Relaxed point defects in Cu6RhLa7O21 (R-3)

Each is one defect in a periodic cell, named by the atoms that it adds and removes. Nearby atoms may have rearranged, and its site needn't be the most stable one. Unless it was free, the lattice is the bulk crystal's, which may come from another functional.

One Cu vacancy (Cu35La42O126Rh6, net moment 13.3 μB), relaxed in r2SCAN:
209
Lattice="8.3108 4.7982 0 0 9.5965 0 2.7703 1.5994 30.766" pbc="T T T"
Cu 2.77 4.798 0.011
O 1.632 3.636 1.139
O 4.346 4.393 1.139
La 5.695 6.344 1.071
O 2.333 6.365 1.139
O 8.094 6.489 1.125
O 4.393 8.389 1.115
O 1.573 8.939 1.124
O 7.16 9.206 1.115
La 2.647 11.089 1.071
O 5.069 11.194 1.115
La 8.28 11.357 1.071
O 6.955 13.361 1.125
Rh 5.493 3.178 2.232
Rh 2.812 7.967 2.232
Rh 8.316 8.048 2.232
La 8.311 4.798 3.301
O 6.684 7.506 3.259
O 3.158 9.652 3.259
O 6.779 11.632 3.259
O 1.144 2.091 3.398
O 3.935 2.742 3.405
O 5.928 4.744 3.397
O 0.407 4.817 3.405
La 2.77 4.798 3.372
O 3.968 6.836 3.405
O 1.238 7.56 3.397
La 5.54 9.596 3.359
Cu 2.759 1.599 4.468
Cu 5.546 6.388 4.468
Cu 8.316 11.205 4.468
O 7.099 5.892 5.54
O 5.239 8.007 5.539
O 1.553 10.099 5.54
O 7.067 10.13 5.539
O 4.315 10.652 5.539
O 7.97 12.799 5.54
O 2.447 3.19 5.587
La 5.534 3.199 5.602
O 4.324 5.322 5.587
O 1.539 5.882 5.587
La 2.773 7.991 5.603
La 8.314 8.003 5.603
Cu 8.311 4.798 6.627
Cu 5.54 9.596 6.639
Cu 2.77 4.798 6.661
O 3.997 3.721 7.746
O 1.224 4.274 7.746
O 6.766 4.27 7.729
O 3.089 6.4 7.746
O 8.626 6.4 7.729
O 1.23 8.523 7.729
O 6.776 8.532 7.734
O 4.001 9.059 7.734
O 5.845 11.199 7.734
La 5.547 6.401 7.751
La 2.77 11.188 7.751
La 8.304 11.2 7.751
Cu 5.54 3.2 8.838
Cu 2.769 7.996 8.838
Cu 8.312 7.997 8.838
O 1.543 2.666 9.923
La 2.77 4.798 9.934
O 5.231 4.802 9.923
La 8.311 4.798 9.927
O 1.537 6.927 9.923
O 7.081 6.926 9.921
O 4.311 7.469 9.929
O 2.458 9.597 9.921
La 5.54 9.596 9.931
O 7.998 9.596 9.929
O 4.312 11.725 9.929
O 7.083 12.265 9.921
Cu 2.771 1.599 11.018
Cu 5.541 6.398 11.018
Cu 8.31 11.196 11.018
O 1.229 1.068 12.106
O 3.08 3.199 12.108
La 5.541 3.2 12.113
O 1.23 5.33 12.108
O 6.772 5.329 12.106
O 4 5.866 12.108
La 2.769 7.997 12.113
O 5.853 7.998 12.108
La 8.311 7.996 12.113
O 3.999 10.125 12.108
O 6.769 10.667 12.108
O 8.621 12.796 12.106
Cu 2.77 4.798 13.201
Cu 8.311 4.798 13.199
Cu 5.54 9.596 13.2
La 2.77 1.599 14.293
O 1.54 3.729 14.291
O 4.311 4.267 14.292
O 2.46 6.398 14.291
La 5.541 6.398 14.293
O 8.001 6.398 14.291
O 4.311 8.527 14.292
O 1.54 9.065 14.291
O 7.081 9.066 14.291
O 5.23 11.196 14.291
La 8.311 11.196 14.293
O 7.08 13.327 14.291
Cu 5.541 3.199 15.383
Cu 2.77 7.997 15.383
Cu 8.311 7.997 15.383
O 4.001 2.668 16.475
La 2.771 4.798 16.473
O 5.852 4.798 16.475
La 8.311 4.799 16.473
O 4 6.928 16.475
O 9.541 6.929 16.475
O 6.77 7.467 16.474
O 3.08 9.596 16.475
La 5.54 9.596 16.473
O 8.621 9.596 16.475
O 6.77 11.727 16.474
O 9.541 12.265 16.475
Cu 2.77 1.599 17.567
Cu 5.541 6.398 17.566
Cu 8.311 11.196 17.565
O 2.46 3.198 18.66
La 5.54 3.198 18.653
O 4.312 5.327 18.658
O 7.082 5.869 18.658
La 2.77 7.998 18.653
O 5.228 7.997 18.658
La 8.312 7.997 18.653
O 7.081 10.128 18.658
O 4.309 10.665 18.66
O 9.851 10.665 18.658
O 8.001 12.795 18.658
O 9.852 14.926 18.66
Cu 2.771 4.798 19.748
Cu 8.31 4.799 19.748
Cu 5.54 9.596 19.748
La 2.77 1.599 20.839
O 3.998 3.729 20.845
O 6.769 4.269 20.837
O 3.083 6.398 20.837
La 5.541 6.398 20.835
O 8.623 6.397 20.845
O 6.77 8.525 20.837
O 4 9.068 20.845
O 9.544 9.067 20.843
O 5.85 11.192 20.843
La 8.311 11.196 20.832
O 9.538 13.328 20.843
Cu 2.769 7.997 21.928
Cu 8.312 7.998 21.928
Cu 5.541 12.794 21.928
La 2.777 4.794 23.015
O 5.236 4.795 23.032
La 8.311 4.806 23.015
O 7.08 6.935 23.032
O 4.305 7.462 23.032
O 9.851 7.471 23.037
O 2.455 9.594 23.037
La 5.534 9.593 23.015
O 7.992 9.594 23.02
O 4.315 11.724 23.037
O 9.857 11.72 23.02
O 7.084 12.273 23.02
Cu 2.77 1.599 24.139
Cu 5.541 6.398 24.127
Cu 8.311 11.196 24.105
O 3.111 3.196 25.226
O 6.766 5.342 25.227
O 4.014 5.864 25.227
O 9.528 5.895 25.226
La 2.767 7.991 25.163
O 5.842 7.987 25.227
La 8.308 8.003 25.164
O 3.982 10.102 25.226
O 9.542 10.112 25.179
O 6.757 10.672 25.179
La 5.547 12.795 25.164
O 8.634 12.804 25.179
Cu 2.765 4.789 26.298
Cu 5.535 9.606 26.298
Cu 8.322 14.395 26.298
La 5.541 6.398 27.407
O 9.843 8.434 27.369
O 7.113 9.159 27.361
La 8.311 11.196 27.394
O 10.674 11.177 27.361
O 5.153 11.25 27.369
O 7.146 13.252 27.361
O 9.937 13.903 27.368
La 2.77 1.599 27.465
O 4.302 4.362 27.507
O 7.923 6.342 27.507
O 4.397 8.489 27.507
Rh 2.765 7.946 28.534
Rh 8.269 8.027 28.534
Rh 5.588 12.816 28.534
O 4.126 2.633 29.641
O 9.508 7.055 29.642
O 2.987 9.505 29.641
O 8.748 9.629 29.627
O 6.735 11.601 29.627
O 9.449 12.358 29.627
La 2.801 4.638 29.695
O 6.012 4.8 29.651
La 8.434 4.905 29.695
O 3.921 6.788 29.651
O 6.688 7.605 29.651
La 5.386 9.65 29.695
Cu 8.311 11.196 30.755
